Relaxed point defects in ZrN3GaZn (P63mc)

Each is one defect in a periodic cell, named by the atoms that it adds and removes. Nearby atoms may have rearranged, and its site needn't be the most stable one. Unless it was free, the lattice is the bulk crystal's, which may come from another functional.

Zr in place of one N atom (Ga18N53Zn18Zr19, charge +1), loosely relaxed in r2SCAN:
108
Lattice="9.7309 0 0 4.8655 8.4272 0 0 0 15.7991" pbc="T T T"
Zr 0.028 0.038 0.005
Zr 1.633 2.822 0.009
Zr 8.151 2.825 0.004
Zr 3.265 0.018 0.063
Zr 6.51 0.019 0.067
Zr 4.894 2.828 0.095
Zr 3.272 5.642 0.101
Zr 6.504 5.635 0.121
Zr 9.753 5.636 0.065
N 9.736 1.877 1.044
N 3.237 1.882 1.066
N 6.511 1.883 1.067
N 4.871 4.685 1.104
N 8.12 4.671 1.073
N 11.357 4.673 1.067
N 6.482 7.508 1.075
N 9.743 7.5 1.082
N 12.994 7.507 1.07
Ga 3.252 1.879 3.025
Ga 6.494 1.878 3.026
Ga 9.737 1.878 3.005
Ga 8.116 4.687 3.032
Ga 11.361 4.688 3.026
Ga 6.494 7.497 3.033
Ga 9.738 7.497 3.042
Ga 12.981 7.497 3.028
Ga 4.873 4.688 3.052
N 1.629 0.944 3.591
N 4.872 0.944 3.618
N 8.116 0.942 3.592
N 6.495 3.75 3.618
N 3.251 3.751 3.614
N 9.739 3.75 3.591
N 4.872 6.561 3.621
N 8.115 6.56 3.622
N 11.361 6.56 3.62
Zn 1.635 0.927 5.514
Zn 8.092 0.928 5.515
Zn 3.293 3.775 5.539
Zn 6.453 3.767 5.546
Zn 9.728 3.766 5.514
Zn 4.866 6.517 5.548
Zn 4.865 0.923 5.558
Zn 8.127 6.567 5.563
Zn 11.34 6.564 5.56
N 9.726 1.87 6.509
N 3.267 1.874 6.571
N 6.473 1.869 6.58
N 4.876 4.69 6.61
N 8.109 4.696 6.581
N 11.365 4.703 6.573
N 6.498 7.49 6.584
N 9.734 7.495 6.624
N 12.965 7.485 6.585
Zr 1.67 2.834 7.756
Zr 8.066 2.83 7.774
Zr 4.866 8.375 7.782
Zr 3.225 0 7.959
Zr 4.861 2.801 7.964
Zr 3.239 5.611 7.965
Zr 6.478 5.607 7.969
Zr 9.724 5.598 7.959
Zr 11.358 8.426 7.95
N 1.574 0.967 8.935
N 9.734 3.691 8.908
N 4.867 0.943 8.978
N 8.14 0.953 9.027
N 3.235 3.739 8.966
N 6.503 3.738 8.966
N 4.869 6.569 8.966
N 8.112 6.556 8.981
N 11.36 6.552 8.978
Zr 9.78 1.923 10.062
Ga 4.841 0.911 10.924
Ga 3.244 3.736 10.935
Ga 6.47 3.742 10.932
Ga 4.861 6.525 10.93
Ga 8.119 6.544 10.925
Ga 11.324 6.523 10.924
Ga 7.831 0.76 11.141
Ga 1.802 0.782 11.476
N 4.854 4.666 11.519
N 9.726 7.478 11.539
N 3.338 1.891 11.609
N 6.371 1.889 11.578
Ga 9.701 3.945 11.579
N 11.426 4.736 11.616
N 8.002 4.761 11.617
N 6.514 7.336 11.611
N 12.936 7.359 11.578
Zn 9.681 1.812 13.168
Zn 6.454 1.889 13.521
Zn 4.864 4.677 13.471
Zn 12.976 7.445 13.521
Zn 9.737 7.492 13.491
Zn 3.33 1.919 13.553
Zn 7.995 4.74 13.564
Zn 11.456 4.739 13.563
Zn 6.481 7.376 13.557
N 1.627 0.925 14.478
N 4.873 0.924 14.534
N 8.119 0.937 14.461
N 6.462 3.746 14.527
N 3.263 3.75 14.528
N 9.728 3.759 14.479
N 4.858 6.526 14.528
N 8.113 6.557 14.55
N 11.351 6.565 14.537

Zr in place of one N atom (Ga18N53Zn18Zr19, charge +3), loosely relaxed in r2SCAN:
108
Lattice="9.7309 0 0 4.8655 8.4272 0 0 0 15.7991" pbc="T T T"
Zr 8.152 2.809 0.049
Zr 3.256 0.01 0.057
Zr 6.503 0.01 0.057
Zr 4.905 2.827 0.126
Zr 3.257 5.636 0.068
Zr 9.749 5.636 0.051
Zr 6.511 5.607 0.151
N 9.751 1.857 1.025
N 11.349 4.659 1.045
N 13.003 7.514 1.039
N 3.226 1.872 1.053
N 6.503 1.875 1.079
N 4.857 4.686 1.103
N 8.121 4.667 1.089
N 6.478 7.509 1.059
N 9.75 7.487 1.065
Ga 3.284 1.869 3.013
Ga 6.534 1.871 3.033
Ga 9.776 1.866 2.995
Ga 8.152 4.674 3.046
Ga 11.392 4.674 3.01
Ga 6.528 7.486 3.023
Ga 9.775 7.486 3.03
Ga 13.019 7.491 3.008
Ga 4.906 4.674 3.052
N 1.665 0.93 3.582
N 4.91 0.933 3.608
N 8.156 0.933 3.588
N 3.282 3.74 3.602
N 6.53 3.739 3.645
N 9.775 3.736 3.598
N 8.153 6.549 3.632
N 11.401 6.548 3.599
N 4.905 6.551 3.605
Zn 1.71 0.911 5.492
Zn 4.926 0.965 5.531
Zn 8.147 0.954 5.505
Zn 3.352 3.768 5.518
Zn 9.76 3.763 5.518
Zn 4.926 6.461 5.519
Zn 11.411 6.515 5.529
Zn 6.537 3.742 5.572
Zn 8.195 6.525 5.566
N 9.766 1.861 6.545
N 3.337 1.868 6.553
N 4.928 4.667 6.621
N 11.41 4.699 6.593
N 6.553 7.455 6.579
N 9.819 7.472 6.632
N 13.013 7.491 6.602
N 6.575 1.842 6.651
N 8.189 4.652 6.668
Zr 1.699 2.79 7.708
Zr 4.927 8.324 7.711
Zr 8.132 2.781 7.9
Zr 11.317 8.341 7.865
Zr 8.159 8.384 7.929
Zr 4.896 2.781 7.972
Zr 9.776 5.523 8.035
Zr 3.281 5.578 7.973
Zr 6.525 5.573 7.981
N 1.683 0.938 8.788
N 4.921 0.905 8.982
N 3.27 3.708 8.962
N 6.553 3.705 8.981
N 8.159 6.535 8.978
N 4.916 6.57 8.957
N 11.403 6.552 8.987
N 9.861 3.599 9.075
N 8.438 0.996 9.215
Zr 10.226 1.607 10.259
Ga 4.605 0.969 10.926
Ga 3.102 3.808 10.927
Ga 6.347 3.828 10.935
Ga 4.751 6.607 10.918
Ga 11.216 6.595 10.941
Ga 7.972 6.699 10.923
Ga 7.587 0.836 10.964
Ga 9.508 4.012 11.074
N 4.724 4.738 11.515
N 9.614 7.554 11.538
N 3.014 1.926 11.582
N 6.216 1.961 11.556
N 11.242 4.772 11.552
N 7.883 4.866 11.559
N 12.848 7.513 11.555
N 6.347 7.562 11.587
Ga 1.522 0.883 12.527
Zn 9.279 2.143 13.118
Zn 6.431 1.911 13.516
Zn 3.551 2.07 13.501
Zn 4.808 4.682 13.476
Zn 8.043 4.683 13.513
Zn 11.321 4.711 13.496
Zn 6.469 6.974 13.469
Zn 9.705 7.5 13.489
Zn 12.926 7.495 13.503
N 8.09 0.971 14.441
N 1.723 0.876 14.463
N 4.88 0.939 14.515
N 9.693 3.728 14.456
N 3.226 3.778 14.504
N 6.441 3.759 14.525
N 4.82 6.527 14.503
N 8.105 6.516 14.528
N 11.325 6.561 14.512
Zr 0.031 0.016 15.774
Zr 1.646 2.821 15.797

Zr in place of one N atom (Ga18N53Zn18Zr19, charge +5), loosely relaxed in r2SCAN:
108
Lattice="9.7309 0 0 4.8655 8.4272 0 0 0 15.7991" pbc="T T T"
Zr 8.141 2.803 0.004
Zr 9.763 5.624 0.011
Zr 4.898 8.423 0.039
Zr 11.374 8.419 0.015
Zr 1.649 2.802 0.052
Zr 8.137 8.424 0.054
N 4.872 4.668 1.015
N 8.124 4.667 1.047
N 3.266 1.861 1.084
N 6.494 1.866 1.055
N 9.734 1.858 1.097
N 11.354 4.669 1.102
N 6.498 7.459 1.083
N 9.751 7.47 1.082
N 12.989 7.472 1.1
Ga 4.683 4.661 2.838
Ga 6.362 1.78 2.905
Ga 8.158 4.823 2.888
Ga 3.213 1.843 3.016
Ga 9.756 1.824 2.996
Ga 11.329 4.686 3.021
Ga 6.509 7.499 2.999
Ga 9.736 7.494 3.014
Ga 12.935 7.453 2.998
N 4.83 0.924 3.647
N 3.198 3.718 3.648
N 6.471 3.802 3.629
N 8.11 6.577 3.649
N 1.602 0.915 3.674
N 8.048 1.018 3.697
N 4.897 6.506 3.68
N 11.34 6.543 3.662
N 9.62 3.689 3.772
Zn 5.738 4.935 5.046
Zr 7.755 3.101 5.104
Zn 7.866 0.469 5.535
Zn 4.882 7.098 5.549
Zn 4.874 0.891 5.579
Zn 1.699 1.021 5.626
Zn 10.351 3.464 5.621
Zn 3.343 3.701 5.594
Zn 11.316 6.447 5.593
Zn 8.203 6.598 5.58
N 6.72 1.846 6.54
N 3.334 1.859 6.632
N 8.153 4.563 6.566
N 6.524 7.527 6.644
N 9.794 7.468 6.628
N 4.883 4.66 6.701
N 11.474 4.668 6.662
N 13.033 7.432 6.703
Zr 4.919 2.769 7.943
Zr 3.299 5.572 8
Zr 6.528 5.564 7.956
Zr 9.788 5.571 7.982
Zr 8.17 8.382 7.995
Zr 1.77 2.799 8.128
Zr 4.938 8.312 8.146
Zr 11.393 8.363 8.058
Zr 8.115 2.8 8.176
N 1.684 0.911 9.001
N 4.934 0.921 8.98
N 8.175 0.899 9.01
N 3.363 3.704 9.022
N 6.53 3.721 9.016
N 9.809 3.706 8.985
N 4.944 6.504 9.031
N 8.158 6.498 8.955
N 11.394 6.504 8.994
Ga 1.661 0.905 11.009
Ga 4.902 0.906 10.983
Ga 8.146 0.9 11.019
Ga 3.294 3.711 11.029
Ga 6.517 3.714 11.02
Ga 9.772 3.712 11.004
Ga 4.906 6.515 11.033
Ga 8.145 6.515 10.969
Ga 11.382 6.517 10.994
N 3.281 1.837 11.54
N 6.522 1.838 11.536
N 9.768 1.84 11.542
N 8.147 4.648 11.528
N 11.392 4.645 11.535
N 6.529 7.458 11.533
N 9.76 7.458 11.522
N 13.006 7.452 11.538
N 4.904 4.649 11.554
Zn 3.242 1.831 13.481
Zn 6.507 1.842 13.473
Zn 9.76 1.846 13.483
Zn 11.359 4.639 13.477
Zn 4.881 4.662 13.487
Zn 8.139 4.661 13.469
Zn 6.519 7.485 13.474
Zn 9.729 7.474 13.465
Zn 12.995 7.475 13.477
N 1.631 0.91 14.526
N 4.873 0.907 14.51
N 8.122 0.908 14.519
N 3.241 3.719 14.51
N 6.501 3.719 14.499
N 9.744 3.716 14.514
N 4.873 6.539 14.51
N 8.12 6.535 14.505
N 11.362 6.533 14.511
Zr 4.877 2.794 15.775
Zr 3.254 5.619 15.794
Zr 6.514 5.624 15.779

Zr in place of one N atom (Ga18N53Zn18Zr19, charge +7), loosely relaxed in r2SCAN:
108
Lattice="9.7309 0 0 4.8655 8.4272 0 0 0 15.7991" pbc="T T T"
Zr 0.034 0.001 0.034
Zr 1.653 2.807 0.034
Zr 9.764 5.63 0
Zr 11.375 8.418 -0.001
Zr 3.274 0.001 0.052
N 6.502 1.865 1.037
N 4.876 4.675 0.993
N 8.12 4.673 1.039
N 3.274 1.873 1.078
N 9.741 1.866 1.103
N 11.367 4.678 1.089
N 6.5 7.46 1.078
N 9.757 7.473 1.086
N 12.987 7.476 1.09
Ga 4.68 4.813 2.794
Ga 6.346 1.784 2.864
Ga 8.126 4.87 2.861
Ga 9.803 1.845 2.98
Ga 3.249 1.877 2.984
Ga 11.377 4.731 2.972
Ga 6.489 7.5 2.986
Ga 9.733 7.502 3.006
Ga 12.959 7.473 2.975
N 3.249 3.757 3.649
N 6.474 3.751 3.613
N 1.634 0.941 3.654
N 4.84 0.932 3.661
N 8.074 1.072 3.726
N 9.61 3.725 3.735
N 4.864 6.568 3.655
N 8.107 6.598 3.66
N 11.35 6.571 3.688
Zr 7.787 3.012 4.987
Zn 5.412 4.291 5.073
Zn 7.842 0.366 5.488
Zn 2.003 0.723 5.498
Zn 10.087 4.304 5.491
Zn 4.924 0.873 5.588
Zn 3.054 3.593 5.575
Zn 11.384 6.55 5.632
Zn 8.206 6.579 5.584
Zn 4.92 6.746 5.589
N 6.756 1.848 6.534
N 8.286 4.476 6.543
N 3.282 1.855 6.637
N 6.536 7.491 6.649
N 4.855 4.712 6.747
N 11.472 4.66 6.714
N 13.074 7.421 6.726
N 9.803 7.467 6.659
Zr 6.536 5.569 7.949
Zr 4.906 2.767 7.959
Zr 8.172 8.374 8.049
Zr 3.29 5.574 8.057
Zr 9.791 5.578 8.093
Zr 11.396 8.367 8.086
Zr 1.782 2.81 8.164
Zr 8.07 2.811 8.204
Zr 4.931 8.267 8.161
N 1.666 0.912 8.982
N 4.936 0.944 8.976
N 8.193 0.897 9.001
N 3.34 3.684 9.042
N 6.51 3.734 9.018
N 9.802 3.68 8.996
N 4.974 6.485 9.04
N 8.147 6.496 8.973
N 11.408 6.519 9.031
Ga 1.657 0.907 11.022
Ga 4.904 0.913 11.005
Ga 8.154 0.904 11.035
Ga 9.772 3.705 11.035
Ga 8.142 6.519 11.005
Ga 11.387 6.524 11.047
Ga 3.287 3.709 11.067
Ga 6.517 3.72 11.05
Ga 4.912 6.519 11.065
N 3.279 1.834 11.539
N 6.526 1.841 11.53
N 9.771 1.838 11.548
N 11.389 4.648 11.542
N 8.149 4.65 11.529
N 6.53 7.464 11.536
N 9.759 7.466 11.525
N 13.014 7.459 11.54
N 4.901 4.651 11.551
Zn 3.246 1.825 13.483
Zn 6.515 1.844 13.473
Zn 9.763 1.846 13.49
Zn 11.355 4.643 13.483
Zn 4.887 4.663 13.486
Zn 8.143 4.662 13.473
Zn 6.522 7.501 13.48
Zn 9.728 7.482 13.471
Zn 13.001 7.494 13.481
N 1.636 0.917 14.53
N 4.876 0.91 14.505
N 8.128 0.916 14.516
N 3.247 3.723 14.5
N 6.506 3.723 14.488
N 9.748 3.721 14.515
N 4.877 6.548 14.498
N 8.126 6.542 14.5
N 11.362 6.538 14.501
Zr 4.883 2.801 15.755
Zr 8.145 2.807 15.793
Zr 3.256 5.631 15.759
Zr 6.518 5.634 15.757

Zr in place of one N atom (Ga18N53Zn18Zr19, charge -1), loosely relaxed in r2SCAN:
108
Lattice="9.7309 0 0 4.8655 8.4272 0 0 0 15.7991" pbc="T T T"
Zr 1.626 2.817 0.006
Zr 3.261 0.014 0.075
Zr 6.507 0.016 0.082
Zr 4.886 2.825 0.093
Zr 3.264 5.635 0.093
Zr 6.505 5.633 0.099
Zr 9.748 5.633 0.076
N 9.733 1.873 1.048
N 3.237 1.881 1.072
N 6.499 1.882 1.074
N 4.868 4.683 1.099
N 8.112 4.668 1.074
N 11.357 4.671 1.073
N 6.477 7.5 1.072
N 9.732 7.492 1.093
N 12.989 7.497 1.074
Ga 3.251 1.879 3.037
Ga 6.492 1.879 3.039
Ga 9.737 1.877 3.021
Ga 8.114 4.685 3.04
Ga 11.361 4.686 3.039
Ga 6.492 7.494 3.039
Ga 12.981 7.493 3.039
Ga 4.871 4.686 3.065
Ga 9.736 7.494 3.059
N 1.63 0.941 3.598
N 4.871 0.943 3.624
N 8.114 0.94 3.597
N 3.249 3.749 3.626
N 6.494 3.749 3.625
N 9.738 3.751 3.6
N 4.872 6.56 3.624
N 8.112 6.557 3.624
N 11.361 6.556 3.624
Zn 1.653 0.926 5.542
Zn 8.081 0.92 5.54
Zn 9.739 3.773 5.544
Zn 4.866 0.913 5.578
Zn 3.245 3.743 5.576
Zn 6.486 3.749 5.573
Zn 4.87 6.548 5.571
Zn 8.133 6.567 5.58
Zn 11.335 6.565 5.579
N 9.737 1.875 6.466
N 3.254 1.876 6.58
N 6.482 1.876 6.573
N 4.874 4.687 6.602
N 8.11 4.688 6.577
N 11.362 4.687 6.582
N 6.495 7.485 6.573
N 9.739 7.495 6.591
N 12.975 7.482 6.571
Zr 9.723 0.024 7.849
Zr 3.194 0.009 7.949
Zr 6.508 0.005 7.942
Zr 4.854 2.795 7.943
Zr 8.131 2.78 7.857
Zr 11.307 2.776 7.889
Zr 12.964 5.606 7.942
Zr 6.47 5.602 7.951
Zr 9.719 5.562 7.95
N 4.869 0.957 8.978
N 3.243 3.743 8.982
N 6.497 3.739 8.979
N 8.101 6.548 8.964
N 11.373 6.545 8.975
N 4.867 6.565 8.977
N 1.686 0.893 9.095
N 8.042 0.895 9.096
N 9.727 3.818 9.094
Zr 9.717 1.855 10.094
Ga 4.862 0.933 10.896
Ga 3.257 3.753 10.915
Ga 6.472 3.758 10.913
Ga 4.869 6.53 10.912
Ga 8.111 6.553 10.892
Ga 11.351 6.55 10.895
Ga 7.779 0.743 11.157
Ga 1.923 0.754 11.183
Ga 9.727 4.091 11.172
N 4.864 4.678 11.532
N 9.732 7.49 11.528
N 3.359 1.905 11.605
N 6.368 1.912 11.606
N 8.018 4.769 11.601
N 11.439 4.763 11.603
N 6.518 7.361 11.603
N 12.951 7.363 11.606
Zn 9.753 1.875 13.027
Zn 3.289 1.891 13.537
Zn 6.451 1.886 13.538
Zn 4.864 4.677 13.471
Zn 8.067 4.706 13.532
Zn 11.39 4.707 13.535
Zn 6.49 7.43 13.533
Zn 12.969 7.446 13.536
Zn 9.732 7.488 13.48
N 1.627 0.926 14.497
N 4.862 0.921 14.54
N 8.091 0.922 14.504
N 3.253 3.747 14.522
N 6.469 3.748 14.524
N 9.728 3.751 14.5
N 4.861 6.53 14.524
N 8.112 6.552 14.544
N 11.342 6.553 14.541
Zr 9.751 0.037 15.792
Zr 8.147 2.816 15.795

Zr in place of one N atom (Ga18N53Zn18Zr19, charge -3), loosely relaxed in r2SCAN:
108
Lattice="9.7309 0 0 4.8655 8.4272 0 0 0 15.7991" pbc="T T T"
Zr 0.032 0.053 -0.002
Zr 3.26 0.027 0.068
Zr 6.511 0.027 0.075
Zr 4.887 2.833 0.08
Zr 3.265 5.647 0.089
Zr 6.505 5.641 0.104
Zr 9.749 5.645 0.074
N 3.245 1.881 1.079
N 6.495 1.878 1.081
N 9.733 1.866 1.066
N 4.868 4.682 1.107
N 8.115 4.667 1.082
N 11.362 4.67 1.079
N 6.485 7.493 1.087
N 9.737 7.491 1.103
N 12.984 7.494 1.085
Ga 3.251 1.87 3.033
Ga 6.491 1.87 3.034
Ga 9.736 1.868 3.025
Ga 8.113 4.679 3.04
Ga 11.361 4.68 3.036
Ga 6.492 7.486 3.043
Ga 12.98 7.487 3.04
Ga 4.871 4.679 3.065
Ga 9.736 7.489 3.056
N 1.63 0.933 3.607
N 4.87 0.938 3.625
N 8.113 0.933 3.605
N 3.248 3.741 3.626
N 6.495 3.742 3.626
N 9.737 3.745 3.605
N 11.36 6.55 3.626
N 4.871 6.554 3.63
N 8.113 6.55 3.628
Zn 1.647 0.911 5.554
Zn 4.864 0.901 5.582
Zn 8.088 0.917 5.551
Zn 3.25 3.739 5.579
Zn 6.484 3.733 5.578
Zn 9.729 3.773 5.552
Zn 4.861 6.551 5.581
Zn 8.137 6.566 5.587
Zn 11.327 6.562 5.584
N 9.732 1.87 6.454
N 3.258 1.869 6.567
N 6.473 1.864 6.557
N 4.869 4.675 6.578
N 8.102 4.69 6.565
N 11.365 4.687 6.566
N 6.497 7.476 6.567
N 9.739 7.49 6.573
N 12.967 7.473 6.558
Zr 6.524 0.013 7.931
Zr 9.726 0.016 7.879
Zr 4.854 2.789 7.95
Zr 8.138 2.778 7.865
Zr 11.298 2.768 7.861
Zr 6.477 5.601 7.926
Zr 12.959 5.603 7.944
Zr 3.192 0.014 7.954
Zr 9.724 5.55 7.955
N 4.871 0.956 8.986
N 3.251 3.747 8.985
N 6.491 3.751 8.975
N 4.874 6.549 8.974
N 8.1 6.544 8.963
N 11.373 6.544 8.98
N 1.698 0.9 9.108
N 8.058 0.905 9.086
N 9.741 3.83 9.107
Zr 9.755 1.901 10.073
Ga 4.853 0.934 10.899
Ga 3.245 3.747 10.916
Ga 6.477 3.755 10.908
Ga 4.868 6.539 10.907
Ga 11.342 6.538 10.894
Ga 8.117 6.556 10.88
Ga 7.818 0.755 11.13
Ga 1.857 0.747 11.253
Ga 9.692 4.032 11.304
N 4.857 4.674 11.527
N 9.732 7.491 11.529
N 3.343 1.895 11.606
N 6.372 1.902 11.596
N 7.995 4.796 11.609
N 11.427 4.76 11.609
N 6.528 7.335 11.606
N 12.938 7.362 11.596
Zn 9.728 1.865 12.922
Zn 3.29 1.902 13.535
Zn 6.47 1.895 13.525
Zn 4.867 4.691 13.464
Zn 8.051 4.727 13.537
Zn 11.402 4.723 13.538
Zn 6.486 7.429 13.533
Zn 9.734 7.496 13.478
Zn 12.981 7.468 13.526
N 1.624 0.926 14.508
N 4.868 0.935 14.531
N 8.105 0.935 14.493
N 3.257 3.758 14.513
N 6.472 3.759 14.518
N 9.726 3.77 14.505
N 4.864 6.538 14.521
N 8.117 6.568 14.542
N 11.346 6.569 14.535
Zr 8.16 2.829 15.787
Zr 11.35 2.827 15.791

Zr in place of one N atom (Ga18N53Zn18Zr19, charge +2, atomic moments summing to 0.7 μB), loosely relaxed in r2SCAN:
108
Lattice="9.7309 0 0 4.8655 8.4272 0 0 0 15.7991" pbc="T T T"
Zr 8.162 2.805 0.034
Zr 3.263 0.009 0.061
Zr 6.51 0.009 0.057
Zr 4.915 2.824 0.131
Zr 3.263 5.633 0.065
Zr 6.518 5.605 0.147
Zr 9.755 5.634 0.05
N 9.756 1.855 1.025
N 11.356 4.656 1.045
N 13.01 7.509 1.04
N 3.234 1.871 1.059
N 6.511 1.872 1.084
N 4.863 4.684 1.105
N 8.127 4.662 1.086
N 6.484 7.506 1.06
N 9.76 7.482 1.068
Ga 3.285 1.865 3.023
Ga 6.533 1.866 3.042
Ga 9.775 1.862 2.998
Ga 8.153 4.67 3.046
Ga 11.392 4.671 3.013
Ga 6.528 7.482 3.025
Ga 9.776 7.482 3.035
Ga 13.018 7.486 3.011
Ga 4.905 4.673 3.059
N 1.664 0.927 3.585
N 4.91 0.928 3.619
N 8.156 0.928 3.594
N 3.281 3.737 3.606
N 6.53 3.737 3.643
N 9.775 3.731 3.598
N 4.905 6.549 3.606
N 8.153 6.544 3.625
N 11.4 6.544 3.605
Zn 1.696 0.9 5.503
Zn 8.143 0.926 5.52
Zn 9.767 3.748 5.525
Zn 3.336 3.754 5.53
Zn 4.917 6.482 5.529
Zn 11.399 6.53 5.546
Zn 4.927 0.931 5.554
Zn 6.532 3.735 5.575
Zn 8.183 6.524 5.564
N 9.768 1.86 6.539
N 6.558 1.843 6.641
N 3.327 1.865 6.552
N 4.92 4.663 6.615
N 8.184 4.651 6.65
N 11.403 4.686 6.59
N 6.549 7.441 6.557
N 9.816 7.463 6.639
N 13.008 7.471 6.587
Zr 1.691 2.781 7.747
Zr 4.915 8.35 7.749
Zr 8.122 2.777 7.894
Zr 8.148 8.389 7.922
Zr 11.362 8.372 7.936
Zr 4.889 2.781 7.969
Zr 9.765 5.545 8.009
Zr 3.274 5.581 7.956
Zr 6.514 5.583 7.965
N 1.672 0.918 8.785
N 4.909 0.915 8.983
N 3.265 3.713 8.963
N 6.54 3.715 8.975
N 8.151 6.533 8.976
N 11.395 6.537 8.984
N 4.91 6.56 8.959
N 8.328 0.951 9.114
N 9.832 3.589 9.086
Zr 10.181 1.604 10.29
Ga 4.625 0.976 10.921
Ga 3.105 3.808 10.925
Ga 6.347 3.825 10.927
Ga 4.746 6.614 10.919
Ga 11.226 6.611 10.937
Ga 7.962 6.714 10.918
Ga 7.683 0.907 11.003
Ga 9.513 4.035 11.061
N 4.728 4.744 11.515
N 11.247 4.78 11.55
N 12.841 7.511 11.547
N 9.611 7.556 11.536
N 3.046 1.935 11.589
N 6.211 1.962 11.551
N 7.881 4.875 11.556
N 6.342 7.586 11.59
Ga 1.536 0.932 12.528
Zn 9.26 2.144 13.057
Zn 6.438 1.909 13.503
Zn 3.58 2.075 13.497
Zn 4.817 4.687 13.471
Zn 8.045 4.685 13.506
Zn 11.322 4.706 13.49
Zn 6.477 7.009 13.47
Zn 9.71 7.499 13.483
Zn 12.933 7.496 13.49
N 8.096 0.965 14.448
N 1.742 0.869 14.477
N 4.893 0.937 14.521
N 9.696 3.724 14.454
N 3.234 3.778 14.506
N 6.446 3.757 14.527
N 4.829 6.528 14.504
N 8.111 6.514 14.53
N 11.332 6.558 14.512
Zr 0.036 0.014 15.77
Zr 1.653 2.816 15.792

Zr in place of one N atom (Ga18N53Zn18Zr19, charge +4, atomic moments summing to 0.7 μB), loosely relaxed in r2SCAN:
108
Lattice="9.7309 0 0 4.8655 8.4272 0 0 0 15.7991" pbc="T T T"
Zr 3.25 0.013 0.044
Zr 1.637 2.826 0.002
Zr 6.496 0.012 0.059
Zr 4.899 2.83 0.134
Zr 8.139 2.814 0.066
Zr 9.742 5.64 0.054
Zr 12.984 5.636 0.076
Zr 6.504 5.611 0.154
N 3.216 1.871 1.046
N 9.748 1.857 1.023
N 11.34 4.659 1.045
N 12.994 7.516 1.041
N 6.497 1.874 1.083
N 4.853 4.687 1.104
N 8.116 4.669 1.09
N 6.473 7.516 1.051
N 9.729 7.495 1.06
Ga 3.273 1.866 3.009
Ga 6.524 1.869 3.036
Ga 9.768 1.864 2.992
Ga 4.899 4.674 3.048
Ga 8.143 4.674 3.045
Ga 11.382 4.673 3.009
Ga 6.519 7.486 3.015
Ga 9.762 7.486 3.026
Ga 13.009 7.491 3.008
N 1.656 0.928 3.577
N 4.899 0.932 3.612
N 8.147 0.932 3.587
N 3.274 3.739 3.597
N 6.522 3.738 3.643
N 9.766 3.734 3.592
N 8.142 6.548 3.631
N 11.388 6.548 3.599
N 4.897 6.551 3.601
Zn 1.695 0.896 5.481
Zn 4.92 0.964 5.531
Zn 8.142 0.953 5.499
Zn 3.369 3.776 5.506
Zn 9.745 3.754 5.505
Zn 4.919 6.455 5.51
Zn 11.406 6.52 5.525
Zn 6.527 3.745 5.565
Zn 8.178 6.527 5.558
N 9.763 1.862 6.542
N 3.326 1.861 6.562
N 4.923 4.665 6.627
N 11.399 4.694 6.6
N 6.549 7.452 6.584
N 13.004 7.486 6.604
N 6.569 1.841 6.655
N 8.186 4.649 6.67
N 9.808 7.464 6.666
Zr 1.724 2.8 7.666
Zr 4.923 8.317 7.695
Zr 8.129 2.788 7.882
Zr 8.146 8.388 7.942
Zr 11.335 8.353 7.88
Zr 4.903 2.782 7.982
Zr 9.773 5.544 8.004
Zr 3.281 5.582 7.982
Zr 6.518 5.574 7.982
N 1.654 0.955 8.803
N 4.918 0.899 8.981
N 3.263 3.705 8.955
N 6.554 3.705 8.979
N 8.16 6.533 8.985
N 4.913 6.57 8.958
N 11.391 6.551 8.987
N 9.856 3.571 9.105
N 8.432 0.999 9.214
Zr 10.186 1.663 10.208
Ga 4.639 0.958 10.926
Ga 3.136 3.804 10.92
Ga 6.368 3.812 10.933
Ga 4.762 6.597 10.921
Ga 11.238 6.6 10.942
Ga 7.981 6.694 10.932
Ga 7.613 0.813 10.992
Ga 9.567 4.124 11.047
N 4.753 4.729 11.514
N 9.626 7.543 11.537
N 3.056 1.927 11.585
N 6.249 1.948 11.561
N 7.912 4.84 11.563
N 11.283 4.77 11.561
N 12.862 7.493 11.563
N 6.356 7.551 11.599
Ga 1.613 0.871 12.467
Zn 9.339 2.097 13.2
Zn 6.437 1.911 13.527
Zn 3.572 2.094 13.508
Zn 4.816 4.684 13.481
Zn 8.043 4.679 13.524
Zn 11.33 4.715 13.511
Zn 6.454 6.991 13.493
Zn 9.707 7.498 13.491
Zn 12.922 7.481 13.516
N 1.686 0.89 14.401
N 8.086 0.963 14.444
N 9.689 3.728 14.45
N 4.874 0.938 14.51
N 3.225 3.784 14.506
N 6.441 3.757 14.526
N 4.812 6.523 14.507
N 8.1 6.519 14.522
N 11.319 6.561 14.512
Zr 0.016 0.015 15.782
